Relaxed crystal structures

Rb2Ni3Te4 (Fmmm), relaxed in PBE:
{"group": "Fmmm", "cell": {"a": 6.635, "b": 11.425, "c": 14.648}, "sites": [["Rb", "8i", 0, 0, 0.3585], ["Ni", "4a", 0, 0, 0], ["Ni", "8e", 0.25, 0.25, 0], ["Te", "16m", 0, 0.1665, 0.1122]]}

RbNbTe2 (P63/mmc), relaxed in PBE:
{"group": "P6_3/mmc", "cell": {"a": 3.896, "c": 18.227}, "sites": [["Rb", "2a", 0, 0, 0], ["Nb", "2b", 0, 0, 0.25], ["Te", "4f", "1/3", "2/3", 0.1546]]}

RbCuTe (P63/mmc), relaxed in PBE:
{"group": "P6_3/mmc", "cell": {"a": 4.505, "c": 10.906}, "sites": [["Rb", "2a", 0, 0, 0], ["Cu", "2c", "1/3", "2/3", 0.25], ["Te", "2d", "1/3", "2/3", 0.75]]}

RbAgHfTe3 (P21/m), relaxed in PBE:
{"group": "P2_1/m", "cell": {"a": 9.364, "b": 4.254, "c": 11.37, "beta": 116.94}, "sites": [["Rb", "2e", 0.4697, 0.25, 0.7246], ["Ag", "2e", 0.0242, 0.75, 0.6009], ["Hf", "2e", 0.0245, 0.25, 0.8318], ["Te", "2e", 0.8031, 0.25, 0.5606], ["Te", "2e", 0.2548, 0.75, 0.8646], ["Te", "2e", 0.1685, 0.25, 0.1274]]}

Rb2TiTe3 (Cmcm), relaxed in PBE:
{"group": "Cmcm", "cell": {"a": 13.588, "b": 9.776, "c": 7.4}, "sites": [["Rb", "8g", 0.155, 0.1682, 0.25], ["Ti", "4c", 0, 0.5838, 0.25], ["Te", "4c", 0, 0.8479, 0.25], ["Te", "8e", 0.3612, 0, 0]]}

RbCu2TaTe4 (Ama2), relaxed in PBE:
{"group": "Ama2", "cell": {"a": 8.331, "b": 20.996, "c": 6.037}, "sites": [["Rb", "4b", 0.25, 0.8126, 0.75], ["Ta", "4b", 0.25, 0.1023, -0.0095], ["Cu", "4a", 0, 0, -0.0011], ["Cu", "4b", 0.25, 0.1023, 0.4902], ["Te", "8c", 0.991, 0.1032, 0.2431], ["Te", "4b", 0.25, 0.9988, 0.7337], ["Te", "4b", 0.25, 0.205, 0.7401]]}

Rb2AgVTe4 (Fddd), relaxed in PBE:
{"group": "Fddd", "origin": 2, "cell": {"a": 6.283, "b": 14.843, "c": 26.377}, "sites": [["Rb", "16g", 0.125, 0.125, 0.4422], ["V", "8a", 0.125, 0.125, 0.125], ["Ag", "8b", 0.625, 0.125, 0.125], ["Te", "32h", 0.3439, 0.0244, 0.1831]]}

Rb2ZrTe3 (Cmcm), relaxed in PBE:
{"group": "Cmcm", "cell": {"a": 13.805, "b": 9.819, "c": 7.717}, "sites": [["Rb", "8g", 0.158, 0.1694, 0.25], ["Zr", "4c", 0, 0.5852, 0.25], ["Te", "4c", 0, 0.8598, 0.25], ["Te", "8e", 0.3563, 0, 0]]}

RbAgThTe3 (Cmcm), relaxed in PBE:
{"group": "Cmcm", "cell": {"a": 4.569, "b": 16.512, "c": 11.755}, "sites": [["Rb", "4c", 0, 0.7519, 0.25], ["Ag", "4c", 0, 0.4681, 0.25], ["Th", "4a", 0, 0, 0], ["Te", "8f", 0, 0.373, 0.0515], ["Te", "4c", 0, 0.0712, 0.25]]}
